Relaxed structures from a DFT study of these cases:
- MoCl5 adsorbed on a full inhibitor layer of bis(dimethylamino)dimethylsilane (bound by SiMe2(NMe2)2 + H* → SiC4H12N* + C2H7N; 3.1 per nm²) on amorphous Ta2O5 with 4.7 OH per nm²
- the reaction MoCl5 → MoCl4* + Cl* at a full inhibitor layer of bis(dimethylamino)dimethylsilane (bound by SiMe2(NMe2)2 + H* → SiC4H12N* + C2H7N; 3.1 per nm²) on amorphous Ta2O5 with 4.7 OH per nm²
- the reaction O-H* + MoCl5 → O-MoCl4* + HCl at a full inhibitor layer of bis(dimethylamino)dimethylsilane (bound by SiMe2(NMe2)2 + H* → SiC4H12N* + C2H7N; 3.1 per nm²) on amorphous Ta2O5 with 4.7 OH per nm²
- the reaction O-[C4H12NSi]* + MoCl5 → O-MoCl4* + [C4H12NSi]Cl at a full inhibitor layer of bis(dimethylamino)dimethylsilane (bound by SiMe2(NMe2)2 + H* → SiC4H12N* + C2H7N; 3.1 per nm²) on amorphous Ta2O5 with 4.7 OH per nm²
- MoCl5 adsorbed on a full inhibitor layer of bis(dimethylamino)dimethylsilane (bound by SiMe2(NMe2)2 + H* → SiC4H12N* + C2H7N; 3.1 per nm²), less one molecule per cell, on amorphous Ta2O5 with 4.7 OH per nm²
- the reaction O-H* + MoCl5 → O-MoCl4* + HCl at a full inhibitor layer of bis(dimethylamino)dimethylsilane (bound by SiMe2(NMe2)2 + H* → SiC4H12N* + C2H7N; 3.1 per nm²), less one molecule per cell, on amorphous Ta2O5 with 4.7 OH per nm²
- the reaction O-[C4H12NSi]* + MoCl5 → O-MoCl4* + [C4H12NSi]Cl at a full inhibitor layer of bis(dimethylamino)dimethylsilane (bound by SiMe2(NMe2)2 + H* → SiC4H12N* + C2H7N; 3.1 per nm²), less one molecule per cell, on amorphous Ta2O5 with 4.7 OH per nm²

They can include metastable forms and reference structures, such as a clean host or a free molecule. Learned potentials proposed many of the starting structures, and made any amorphous part.

A slab (C16Cl5H56MoN4O66Si4Ta24, net moment 1 μB), relaxed in r2SCAN+rVV10 with the first 49 atoms held:
176
Lattice="11.1278 0 0 -0.443 11.4116 0 0 0 32.5" pbc="T T F"
H 3.724 9.519 6
H 2.882 7.387 6.176
O 2.842 9.295 6.318
O 2.924 6.495 6.567
H 0.595 9.244 6.573
H 1.854 0.684 7.546
O 0.745 9.534 7.479
H 6.773 5.905 7.679
O 9.882 7.999 7.74
O 7.698 6.181 7.752
O 4.599 10.291 7.785
O 2.536 0.328 8.125
O 4.84 5.154 8.054
Ta 2.679 9.712 8.248
Ta 3.183 6.081 8.387
O 7.596 0.341 8.471
O 9.711 10.951 8.577
H 5.228 4.593 8.747
O 1.61 5.16 8.701
O 10.525 2.332 8.774
O 10.202 5.142 8.752
Ta 9.133 6.652 8.841
O 3.209 7.957 8.753
Ta 5.841 0.005 9.033
O 1.934 2.64 8.963
Ta 10.502 9.309 9.037
O 4.866 1.625 9.154
Ta 9.224 1.087 9.33
Ta 0.371 3.85 9.551
O 7.918 2.576 9.663
O 1.227 9.525 9.707
Ta 3.028 1.444 9.814
O 8.508 8.423 9.819
O 3.427 10.754 9.916
O -0.254 7.551 10.129
O 3.652 5.793 10.381
O 8.093 5.995 10.474
O 5.946 4.169 10.618
O 5.814 10.594 10.649
Ta 7.89 4.029 10.814
O 9.86 3.814 10.904
O 9.649 0.663 11.041
O 5.704 8.032 10.97
O 10.435 9.963 11.014
O 1.763 1.004 11.234
O 3.557 2.826 11.165
O 1.224 3.877 11.188
Ta 7.494 7.897 11.373
O 2.809 8.551 11.393
Ta 0.815 8.475 11.538
Ta 4.339 4.617 11.562
Ta 4.377 9.498 11.712
Ta 0.234 0.013 12.206
O 7.746 9.397 12.448
O -0.033 2.034 12.526
O 1.339 6.797 12.475
O 8.013 3.525 12.588
Ta 1.945 2.705 12.676
O 10.259 8.082 12.728
O 0.987 9.991 12.727
O 3.772 11.152 12.652
O 5.397 5.437 12.948
Ta 10.049 3.592 12.958
O 2.94 4.572 12.985
O 10.011 5.437 12.95
O 7.69 6.804 12.989
O 4.709 8.848 13.424
O 1.703 0.909 13.69
O 3.652 2.299 13.706
O 9.701 11.166 13.656
O 0.804 3.91 13.762
Ta 1.716 5.856 14.006
Ta 9.645 6.983 14.074
Ta 8.253 10.118 14.169
Ta 3.501 0.295 14.274
O 6.726 11.148 14.267
Ta 6.548 5.933 14.36
H 3.817 2.956 14.503
O 9.474 3.14 14.721
O 3.031 6.911 14.707
O 0.159 6.681 14.91
O 8.595 8.401 14.93
O 2.906 9.983 15.023
O 8.378 5.638 15.14
H -0.192 9.891 15.137
O 6.391 4.23 15.284
O 5.031 0.724 15.411
O 5.652 7.137 15.367
Ta 4.099 8.506 15.421
O 3.997 3.725 15.615
H 4.993 3.82 15.581
Ta 8.107 3.613 15.914
Ta 6.63 0.067 16.165
H 10.839 1.698 16.17
O 7.475 1.895 16.165
O 5.421 9.693 16.156
C -0.191 9.889 16.226
O 8.225 10.758 16.167
Cl 1.348 4.578 16.411
H 0.793 10.264 16.502
Cl 2.504 1.307 16.591
H -0.242 8.848 16.557
H 10.408 6.41 17.025
C 10.511 1.324 17.14
O 3.26 8.194 17.093
Si 9.643 10.946 17.062
Mo 3.272 3.536 17.378
H 9.636 1.883 17.462
O 8.703 4.133 17.6
H 7.145 6.782 17.62
H 8.75 8.534 17.767
H 0.183 1.532 17.85
Cl 4.023 5.582 17.97
O 6.687 0.074 18.133
Cl 5.303 2.758 18.126
C 10.394 6.318 18.11
H 2.137 10.733 18.136
H 0.192 5.817 18.389
H 10.42 7.316 18.536
H 0.89 9.561 18.495
C 7.281 6.288 18.586
N 9.273 10.381 18.643
Si 8.898 5.413 18.692
H 6.47 5.564 18.692
Si 3.07 8.506 18.736
C 8.569 9.11 18.679
H 5.262 9.622 18.727
H 7.486 9.225 18.757
C 1.872 9.916 18.804
H 5.392 7.896 18.924
C 4.825 8.77 19.241
H 3.807 11.406 19.186
Cl 2.037 3.072 19.33
H 9.183 1.628 19.424
H 7.888 2.811 19.379
H 7.165 7.039 19.365
H 8.915 8.505 19.524
H 11.091 0.19 19.652
Si 6.974 0.551 19.669
H 1.771 10.302 19.819
C 8.219 1.89 19.85
N 2.439 7.407 19.918
H 0.475 8.165 19.937
C 9.956 10.784 19.857
H -0.017 4.383 20.087
C 4.26 0.472 20.16
H 3.369 1.088 20.256
N 5.452 1.268 20.282
N 9.103 4.947 20.33
H 4.941 8.878 20.317
H 10.543 9.96 20.28
H 4.303 6.538 20.413
C 1.139 7.554 20.537
H 9.271 11.124 20.638
H 0.655 6.583 20.678
H 7.353 9.781 20.73
C 10.333 4.384 20.845
H 2.904 5.532 20.781
C 3.274 6.565 20.76
H 8.375 2.086 20.914
H 7.128 5.35 20.945
H 3.788 11.095 20.928
C 6.798 10.67 21.008
H 6.22 2.992 21.173
H 10.196 3.345 21.175
C 5.413 2.278 21.312
H 4.46 2.809 21.273
C 8.091 5.05 21.357
H 5.846 10.349 21.429
H 1.226 8.026 21.53
H 10.695 4.957 21.71
H 3.272 6.945 21.793
H 7.349 11.172 21.809
H 7.955 4.091 21.875
H 8.38 5.784 22.123
H 5.516 1.824 22.31

A slab (C16Cl5H56MoN4O66Si4Ta24, net moment 1 μB), relaxed in r2SCAN+rVV10 with the first 49 atoms held:
176
Lattice="11.1278 0 0 -0.443 11.4116 0 0 0 32.5" pbc="T T F"
H 3.724 9.519 6
H 2.882 7.387 6.176
O 2.842 9.295 6.318
O 2.924 6.495 6.567
H 0.595 9.244 6.573
H 1.854 0.684 7.546
O 0.745 9.534 7.479
H 6.773 5.905 7.679
O 9.882 7.999 7.74
O 7.698 6.181 7.752
O 4.599 10.291 7.785
O 2.536 0.328 8.125
O 4.84 5.154 8.054
Ta 2.679 9.712 8.248
Ta 3.183 6.081 8.387
O 7.596 0.341 8.471
O 9.711 10.951 8.577
H 5.228 4.593 8.747
O 1.61 5.16 8.701
O 10.525 2.332 8.774
O 10.202 5.142 8.752
Ta 9.133 6.652 8.841
O 3.209 7.957 8.753
Ta 5.841 0.005 9.033
O 1.934 2.64 8.963
Ta 10.502 9.309 9.037
O 4.866 1.625 9.154
Ta 9.224 1.087 9.33
Ta 0.371 3.85 9.551
O 7.918 2.576 9.663
O 1.227 9.525 9.707
Ta 3.028 1.444 9.814
O 8.508 8.423 9.819
O 3.427 10.754 9.916
O -0.254 7.551 10.129
O 3.652 5.793 10.381
O 8.093 5.995 10.474
O 5.946 4.169 10.618
O 5.814 10.594 10.649
Ta 7.89 4.029 10.814
O 9.86 3.814 10.904
O 9.649 0.663 11.041
O 5.704 8.032 10.97
O 10.435 9.963 11.014
O 1.763 1.004 11.234
O 3.557 2.826 11.165
O 1.224 3.877 11.188
Ta 7.494 7.897 11.373
O 2.809 8.551 11.393
Ta 0.823 8.468 11.537
Ta 4.328 4.601 11.55
Ta 4.375 9.512 11.715
Ta 0.234 0.002 12.22
O -0.035 2.028 12.529
O 1.321 6.785 12.469
O 7.745 9.367 12.497
O 8.009 3.529 12.591
Ta 1.943 2.691 12.681
O 10.245 8.067 12.733
O 0.978 9.972 12.739
O 3.777 11.133 12.673
Ta 10.043 3.574 12.968
O 2.944 4.548 13.001
O 5.389 5.384 12.958
O 10.024 5.417 12.967
O 7.693 6.783 12.975
O 4.739 8.837 13.409
O 1.719 0.897 13.652
O 3.703 2.261 13.661
O 9.7 11.147 13.67
O 0.808 3.888 13.792
Ta 1.715 5.843 14.008
Ta 9.656 6.972 14.075
Ta 8.261 10.098 14.227
Ta 3.517 0.265 14.325
Ta 6.561 5.934 14.312
H 3.903 2.903 14.401
O 6.771 11.14 14.352
O 3.063 6.907 14.629
O 9.462 3.095 14.724
O 0.157 6.692 14.92
O 8.596 8.353 14.958
O 2.907 9.935 15.02
O 8.326 5.536 15.104
H 0.03 10.086 15.184
O 6.338 4.17 15.271
O 5.675 7.115 15.328
Ta 4.117 8.465 15.385
O 5.019 0.642 15.473
H 5.389 3.818 15.49
O 4.036 3.632 15.682
Ta 8.103 3.55 15.936
H 10.638 1.721 16.027
O 5.442 9.63 16.146
O 7.396 1.881 16.227
C -0.123 9.926 16.251
O 8.254 10.701 16.277
Ta 6.196 11.397 16.301
Cl 2.321 1.376 16.391
Cl 1.553 4.843 16.439
H -0.311 8.863 16.413
H 0.837 10.136 16.728
C 10.426 1.393 17.042
H 8.064 7.276 17.088
O 3.333 8.097 17.069
Si 9.723 10.98 17.103
Mo 3.388 3.443 17.299
H 9.519 1.876 17.406
O 8.558 4.172 17.607
H 10.787 6.37 17.581
H 3.426 10.903 17.637
H 0.116 1.726 17.674
H 6.658 6.415 17.687
C 7.632 6.807 17.974
Cl 4.485 5.276 18.124
Cl 5.002 2.187 18.231
O 6.239 11.345 18.206
H 9.45 8.504 18.285
H 1.878 10.695 18.421
C 2.944 10.492 18.522
C 10.534 5.941 18.551
Si 3.302 8.682 18.636
H 0.044 5.07 18.694
Si 8.756 5.509 18.654
H 7.463 7.588 18.714
H 5.73 8.967 18.832
N 9.745 10.522 18.765
H -0.078 8.848 18.954
C 9.985 9.108 19.014
Cl 1.909 3.124 19.115
H 2.204 5.94 19.124
H 8.932 1.612 19.249
H 5.262 7.311 19.199
H 10.793 6.675 19.313
C 4.983 8.35 19.329
H 3.319 11.065 19.369
H 7.555 2.659 19.49
H 10.691 0.98 19.633
N 2.103 7.962 19.67
H 0.411 11.202 19.699
C 10.451 11.332 19.75
Si 6.96 0.272 19.851
C 8.052 1.766 19.864
C 2.216 6.553 20.017
H 9.625 8.823 20.009
H 7.618 9.44 19.951
H 6.312 5.581 20.133
N 8.362 5.141 20.272
H 5.014 8.55 20.4
H 1.364 6.257 20.637
H 3.13 6.325 20.59
H 5.889 2.782 20.743
H 10.29 4.441 20.749
H 1.718 9.792 20.656
C 7.29 10.193 20.66
H 10.139 11.041 20.759
N 5.617 0.691 20.86
H 8.388 1.97 20.884
C 7.09 5.463 20.886
C 1.787 8.727 20.869
H 4.238 2.278 21.084
C 9.371 4.759 21.241
H 8.168 10.538 21.209
C 5.294 2.047 21.273
H 0.82 8.402 21.272
H 4.518 10.147 21.299
H 6.626 9.723 21.384
H 7.143 6.389 21.478
H 6.776 4.658 21.56
C 4.393 11.168 21.643
H 3.323 11.407 21.577
H 2.535 8.587 21.668
H 9.017 3.926 21.858
H 9.616 5.591 21.919
H 5.477 2.169 22.35
H 4.668 11.21 22.707

A slab (C16Cl4H55MoN4O66Si4Ta24, net moment 1 μB), relaxed in r2SCAN+rVV10 with the first 49 atoms held:
174
Lattice="11.1278 0 0 -0.443 11.4116 0 0 0 32.5" pbc="T T F"
H 3.724 9.519 6
H 2.882 7.387 6.176
O 2.842 9.295 6.318
O 2.924 6.495 6.567
H 0.595 9.244 6.573
H 1.854 0.684 7.546
O 0.745 9.534 7.479
H 6.773 5.905 7.679
O 9.882 7.999 7.74
O 7.698 6.181 7.752
O 4.599 10.291 7.785
O 2.536 0.328 8.125
O 4.84 5.154 8.054
Ta 2.679 9.712 8.248
Ta 3.183 6.081 8.387
O 7.596 0.341 8.471
O 9.711 10.951 8.577
H 5.228 4.593 8.747
O 1.61 5.16 8.701
O 10.525 2.332 8.774
O 10.202 5.142 8.752
Ta 9.133 6.652 8.841
O 3.209 7.957 8.753
Ta 5.841 0.005 9.033
O 1.934 2.64 8.963
Ta 10.502 9.309 9.037
O 4.866 1.625 9.154
Ta 9.224 1.087 9.33
Ta 0.371 3.85 9.551
O 7.918 2.576 9.663
O 1.227 9.525 9.707
Ta 3.028 1.444 9.814
O 8.508 8.423 9.819
O 3.427 10.754 9.916
O -0.254 7.551 10.129
O 3.652 5.793 10.381
O 8.093 5.995 10.474
O 5.946 4.169 10.618
O 5.814 10.594 10.649
Ta 7.89 4.029 10.814
O 9.86 3.814 10.904
O 9.649 0.663 11.041
O 5.704 8.032 10.97
O 10.435 9.963 11.014
O 1.763 1.004 11.234
O 3.557 2.826 11.165
O 1.224 3.877 11.188
Ta 7.494 7.897 11.373
O 2.809 8.551 11.393
Ta 4.333 4.613 11.543
Ta 0.817 8.469 11.537
Ta 4.38 9.507 11.651
Ta 0.226 0.01 12.221
O 1.346 6.782 12.455
O 7.731 9.404 12.456
O -0.044 2.029 12.551
O 8 3.54 12.591
O 3.787 11.199 12.572
Ta 1.95 2.703 12.711
O 1.006 9.996 12.707
O 10.31 8.07 12.763
O 10.002 5.442 12.934
O 5.372 5.548 12.851
Ta 10.049 3.594 12.98
O 2.938 4.608 12.957
O 7.725 6.809 12.967
O 4.751 8.932 13.385
O 1.641 0.865 13.737
O 9.703 11.112 13.688
O 3.536 2.332 13.765
O 0.793 3.921 13.817
Ta 1.76 5.867 13.991
Ta 3.503 0.375 14.15
Ta 9.66 6.965 14.08
Ta 8.195 10.149 14.173
Ta 6.511 5.932 14.291
O 6.747 11.29 14.252
O 9.409 3.148 14.72
O 2.973 7.066 14.687
O 8.604 8.414 14.88
O 0.171 6.546 14.951
O 2.928 10.059 15.032
O 8.327 5.63 15.082
H 3.215 3.81 15.168
O 6.245 4.239 15.182
O 5.656 7.186 15.259
Ta 4.142 8.584 15.314
O 4.928 0.781 15.433
H 0.124 10.417 15.521
O 2.649 4.442 15.662
Ta 7.943 3.654 15.821
O 5.477 9.736 16.079
Ta 6.529 0.141 16.157
O 7.406 1.934 16.19
H 10.675 8.887 16.217
O 8.097 10.68 16.243
H 10.563 1.601 16.412
C -0.25 9.935 16.425
Cl 2.533 1.667 16.792
H 8.588 7.59 16.942
Cl 0.025 4.325 17.063
H 10.032 6.598 17.125
O 3.621 8.146 17.121
H 0.554 9.952 17.158
Si 9.445 10.812 17.206
H 5.849 5.649 17.323
C 10.286 1.19 17.386
H 2.205 10.46 17.414
Mo 2.128 3.8 17.463
O 8.309 4.306 17.541
H 1.151 7.538 17.55
C 9.172 7.005 17.653
H 9.427 1.739 17.77
H 6.179 7.256 17.928
H 5.121 2.928 17.975
O 6.296 0.32 18.073
H -0.012 1.346 18.075
C 6.289 6.196 18.157
H 3.586 11.113 18.244
H 7.274 9.302 18.314
Cl 3.264 5.4 18.447
Si 8.06 5.737 18.4
H 9.536 7.7 18.404
C 2.738 10.441 18.361
C 0.966 7.483 18.625
Si 3.369 8.728 18.633
H 6.591 3.552 18.707
N 9.134 10.118 18.761
C 5.708 2.956 18.899
H 0.557 6.499 18.854
H 0.207 8.23 18.881
H 5.682 5.962 19.025
H 2.097 10.837 19.148
C 7.902 9.513 19.179
N 2.181 7.698 19.365
Si 6.115 1.233 19.452
H 8.51 2.772 19.465
H 5.546 9.428 19.459
H -0.106 10.715 19.464
Cl 1.589 2.917 19.585
H 5.114 3.456 19.669
H 10.421 5.093 19.701
H 8.08 8.565 19.711
C 4.795 8.73 19.816
C 10.063 10.352 19.841
H 7.351 10.173 19.855
H 5.26 7.76 19.979
H 3.752 1.065 20.105
N 8.388 5.484 20.064
H 9.576 1.68 20.355
C 8.592 2.169 20.367
H 10.248 9.424 20.401
C 4.691 0.734 20.55
N 7.511 1.212 20.468
C 9.764 5.409 20.513
H 9.688 11.094 20.559
H 6.427 5.591 20.819
C 2.05 7.404 20.772
H 4.445 9.1 20.782
H 4.15 11.094 20.802
H 1.677 6.381 20.905
H 10.127 6.373 20.903
H 8.582 2.854 21.226
C 7.459 5.614 21.164
H 9.872 4.667 21.312
H 3.009 7.485 21.278
H 1.337 8.081 21.267
H 4.817 1.294 21.481
C 7.529 0.515 21.737
H 7.611 6.551 21.722
H 6.326 11.147 21.775
H 8.501 0.036 21.907
H 7.585 4.787 21.876
H 7.356 1.202 22.582

A slab (C16H56N4O66Si4Ta24), relaxed in r2SCAN+rVV10 with the first 49 atoms held:
170
Lattice="11.1278 0 0 -0.443 11.4116 0 0 0 30" pbc="T T F"
H 3.724 9.519 6
H 2.882 7.387 6.176
O 2.842 9.295 6.318
O 2.924 6.495 6.567
H 0.595 9.244 6.573
H 1.854 0.684 7.546
O 0.745 9.534 7.479
H 6.773 5.905 7.679
O 9.882 7.999 7.74
O 7.698 6.181 7.752
O 4.599 10.291 7.785
O 2.536 0.328 8.125
O 4.84 5.154 8.054
Ta 2.679 9.712 8.248
Ta 3.183 6.081 8.387
O 7.596 0.341 8.471
O 9.711 10.951 8.577
H 5.228 4.593 8.747
O 1.61 5.16 8.701
O 10.525 2.332 8.774
O 10.202 5.142 8.752
Ta 9.133 6.652 8.841
O 3.209 7.957 8.753
Ta 5.841 0.005 9.033
O 1.934 2.64 8.963
Ta 10.502 9.309 9.037
O 4.866 1.625 9.154
Ta 9.224 1.087 9.33
Ta 0.371 3.85 9.551
O 7.918 2.576 9.663
O 1.227 9.525 9.707
Ta 3.028 1.444 9.814
O 8.508 8.423 9.819
O 3.427 10.754 9.916
O -0.254 7.551 10.129
O 3.652 5.793 10.381
O 8.093 5.995 10.474
O 5.946 4.169 10.618
O 5.814 10.594 10.649
Ta 7.89 4.029 10.814
O 9.86 3.814 10.904
O 9.649 0.663 11.041
O 5.704 8.032 10.97
O 10.435 9.963 11.014
O 1.763 1.004 11.234
O 3.557 2.826 11.165
O 1.224 3.877 11.188
Ta 7.494 7.897 11.373
O 2.809 8.551 11.393
Ta 4.334 4.613 11.547
Ta 0.816 8.469 11.532
Ta 4.385 9.505 11.62
Ta 0.221 0.011 12.223
O 1.29 6.743 12.374
O -0.046 2.032 12.548
O 7.751 9.389 12.462
O 3.79 11.201 12.515
O 8.006 3.54 12.591
Ta 1.947 2.713 12.722
O 1.019 10.01 12.698
O 10.314 8.089 12.784
O 9.997 5.449 12.948
O 5.386 5.535 12.855
Ta 10.056 3.605 12.971
O 2.94 4.601 12.969
O 7.73 6.817 12.982
O 4.789 8.951 13.353
O 3.534 2.304 13.742
O 9.705 11.102 13.694
O 1.615 0.872 13.761
O 0.794 3.924 13.828
Ta 1.746 5.893 13.943
Ta 3.475 0.352 14.082
Ta 9.662 6.981 14.097
Ta 8.197 10.144 14.192
O 6.714 11.252 14.201
Ta 6.517 5.93 14.307
O 2.979 7.147 14.455
O 9.411 3.14 14.715
O 8.621 8.419 14.934
O 0.178 6.559 14.954
O 2.889 10.064 14.995
O 8.336 5.628 15.117
O 6.242 4.244 15.195
Ta 4.117 8.607 15.231
O 5.616 7.147 15.279
O 4.84 0.781 15.419
H 3.295 4.144 15.484
H 0.001 9.948 15.595
O 2.604 4.769 15.746
Ta 7.95 3.625 15.808
O 5.474 9.705 16.008
Ta 6.468 0.136 16.084
H 10.77 1.5 16.074
O 7.355 1.913 16.143
O 8.119 10.761 16.209
H -0.121 4.408 16.472
H 2.852 5.172 16.638
C -0.3 9.779 16.633
H 10.609 8.719 16.762
O 3.451 8.057 16.944
C 10.58 1.221 17.114
H 5.279 5.883 17.206
H 8.986 7.1 17.222
H 0.585 10.003 17.239
Si 9.452 10.908 17.205
H 9.893 1.948 17.55
H 3.612 2.091 17.482
C 0.036 4.652 17.525
H 0.689 5.524 17.547
H 0.408 1.295 17.641
O 8.395 4.125 17.551
H 4.84 4.214 17.6
H 3.113 0.436 17.77
O 6.066 0.249 17.954
H 0.582 3.816 17.962
C 4.837 5.244 17.97
C 3.488 1.339 18.264
N 3.462 5.678 18.253
C 8.987 6.765 18.261
H 7.281 9.395 18.265
Si 9.557 5.01 18.38
Si 3.33 7.434 18.434
H 7.956 6.854 18.609
H 0.862 7.378 18.597
H 6.479 3.029 18.842
H 9.602 7.457 18.84
N 8.917 10.592 18.807
H 5.471 5.274 18.867
H 2.724 1.686 18.963
H 5.695 7.765 19.012
Si 5.12 0.967 19.098
H 2.929 3.833 19.107
H 1.515 8.912 19.144
C 1.672 7.832 19.17
C 7.784 9.766 19.158
C 2.918 4.894 19.365
C 4.746 8.058 19.465
H 4.742 9.15 19.515
H 1.889 5.18 19.578
H 11.009 0.167 19.655
C 6.094 2.443 19.678
H 10.84 2.856 19.683
H 7.045 10.33 19.738
H 8.091 8.902 19.763
H 2.351 10.924 19.91
C 9.747 10.917 19.944
N 9.63 4.541 20.029
H 6.967 2.11 20.245
H 1.582 7.509 20.21
H 5.507 3.097 20.327
H 3.515 5.017 20.282
C 10.129 3.235 20.417
H 10.187 10.017 20.404
H 9.323 2.494 20.511
H 4.721 7.663 20.485
N 4.321 11.399 20.471
H 9.612 0.019 20.725
H 8.395 6.086 20.745
C 3.017 10.845 20.767
C 8.722 5.084 21.024
H 3.089 9.783 21.034
H 7.829 4.456 21.158
H 6.645 0.263 21.375
H 10.641 3.293 21.386
C 5.234 11.22 21.582
H 2.544 11.363 21.615
H 5.405 10.154 21.785
H 9.226 5.155 21.995
H 5.28 0.262 22.501

A slab (C16Cl5H56MoN4O66Si4Ta24, net moment 1 μB), relaxed in r2SCAN+rVV10 with the first 49 atoms held:
176
Lattice="11.1278 0 0 -0.443 11.4116 0 0 0 32.5" pbc="T T F"
H 3.724 9.519 6
H 2.882 7.387 6.176
O 2.842 9.295 6.318
O 2.924 6.495 6.567
H 0.595 9.244 6.573
H 1.854 0.684 7.546
O 0.745 9.534 7.479
H 6.773 5.905 7.679
O 9.882 7.999 7.74
O 7.698 6.181 7.752
O 4.599 10.291 7.785
O 2.536 0.328 8.125
O 4.84 5.154 8.054
Ta 2.679 9.712 8.248
Ta 3.183 6.081 8.387
O 7.596 0.341 8.471
O 9.711 10.951 8.577
H 5.228 4.593 8.747
O 1.61 5.16 8.701
O 10.525 2.332 8.774
O 10.202 5.142 8.752
Ta 9.133 6.652 8.841
O 3.209 7.957 8.753
Ta 5.841 0.005 9.033
O 1.934 2.64 8.963
Ta 10.502 9.309 9.037
O 4.866 1.625 9.154
Ta 9.224 1.087 9.33
Ta 0.371 3.85 9.551
O 7.918 2.576 9.663
O 1.227 9.525 9.707
Ta 3.028 1.444 9.814
O 8.508 8.423 9.819
O 3.427 10.754 9.916
O -0.254 7.551 10.129
O 3.652 5.793 10.381
O 8.093 5.995 10.474
O 5.946 4.169 10.618
O 5.814 10.594 10.649
Ta 7.89 4.029 10.814
O 9.86 3.814 10.904
O 9.649 0.663 11.041
O 5.704 8.032 10.97
O 10.435 9.963 11.014
O 1.763 1.004 11.234
O 3.557 2.826 11.165
O 1.224 3.877 11.188
Ta 7.494 7.897 11.373
O 2.809 8.551 11.393
Ta 4.329 4.603 11.539
Ta 0.815 8.474 11.537
Ta 4.384 9.498 11.621
Ta 0.228 0.02 12.21
O 1.361 6.806 12.47
O 7.704 9.398 12.463
O 3.803 11.214 12.526
O -0.079 2.052 12.605
O 7.994 3.519 12.592
Ta 1.899 2.745 12.715
O 1.014 10.006 12.698
O 10.31 8.056 12.765
O 2.879 4.646 12.862
O 5.381 5.457 12.904
O 9.965 5.436 12.988
O 7.717 6.81 12.996
Ta 9.974 3.607 13.057
O 4.754 8.908 13.342
O 1.64 0.869 13.733
O 9.723 11.062 13.671
O 3.485 2.379 13.791
O 0.796 3.948 13.871
Ta 1.794 5.907 14.002
O 7.298 0.127 14.128
Ta 3.505 0.38 14.088
Ta 9.646 7.012 14.125
Ta 8.164 10.211 14.171
Ta 6.545 5.884 14.319
O 9.312 3.273 14.834
O 2.943 7.159 14.756
H 3.37 3.701 14.876
O 0.185 6.565 14.941
O 8.616 8.47 14.9
O 2.989 10.115 15.039
O 6.356 4.155 15.178
O 8.343 5.671 15.179
O 4.938 0.882 15.321
O 5.604 7.087 15.284
Ta 4.23 8.649 15.295
O 3.051 4.504 15.368
H -0.013 9.933 15.404
H -0.039 1.333 15.583
O 5.725 9.791 15.702
H 3.826 4.894 15.793
Ta 6.566 0.254 16.009
Ta 7.971 3.766 16.106
H 10.918 4.475 16.242
O 8.191 10.869 16.168
O 7.424 2.033 16.391
C -0.259 9.785 16.459
C 10.851 1.263 16.646
H 10.584 8.75 16.603
H 1.45 4.735 16.719
H 10.25 2.122 16.914
H 0.661 9.965 17.019
Si 9.632 11.041 17.039
C 0.445 4.59 17.101
H 3.26 6.206 17.105
H 0.664 1.327 17.203
O 3.918 8.397 17.171
H 2.642 0.22 17.315
H 3.563 2.528 17.349
H 4.479 4.946 17.442
H 1.514 7.688 17.376
H 0.447 3.645 17.636
Cl 9.349 6.906 17.61
H 6.798 8.059 17.662
O 5.907 0.178 17.807
Cl 6.849 5.145 17.887
C 3.702 5.583 17.879
H 5.12 3.047 18.015
O 9.05 3.653 18.013
H 2.699 10.144 18.103
C 4.218 2.475 18.223
H 2.929 4.901 18.245
Si -0.034 6.006 18.174
C 2.597 11.216 18.244
C 1.171 7.37 18.362
H 6.526 9.567 18.53
C 6.371 8.489 18.57
Si 4.613 0.722 18.668
Si 4.57 8.075 18.667
N 9.376 10.97 18.736
H 0.707 8.23 18.844
N 4.202 6.411 18.929
H 2.05 7.069 18.931
H 9.373 8.885 18.939
H 9.8 1.637 18.963
H 1.84 11.389 19.02
H 3.708 2.974 19.052
H 6.913 8.087 19.426
C 9.457 9.779 19.547
C 9.875 0.737 19.565
H 0.553 3.421 19.667
Mo 8.597 4.209 19.652
H 1.646 4.812 19.836
N 10.708 5.328 19.81
H 6.516 11.16 20.02
H 10.816 0.789 20.141
Cl 6.79 2.911 20.144
C 0.688 4.386 20.149
H 5.062 4.858 20.079
C 3.749 8.898 20.129
H 10.409 9.743 20.105
C 4.417 5.736 20.187
H 2.68 8.69 20.156
H 3.887 9.971 20.201
N 5.065 0.572 20.329
H 9.055 0.748 20.289
H 8.648 9.753 20.289
H 10.106 7.231 20.544
H 3.468 5.394 20.633
Cl 7.745 5.996 20.836
C 10.751 6.406 20.832
C 5.829 11.37 20.838
H 3.261 1.454 20.945
H 4.894 6.397 20.909
H 0.649 6.769 20.94
H 4.188 8.453 21.028
H 0.72 4.234 21.225
C 4.163 1.007 21.37
H 5.615 10.431 21.365
H 6.777 0.629 21.544
Cl 9.509 3.206 21.523
H 10.412 6.006 21.788
H 3.85 0.168 22.008
H 4.639 1.759 22.014
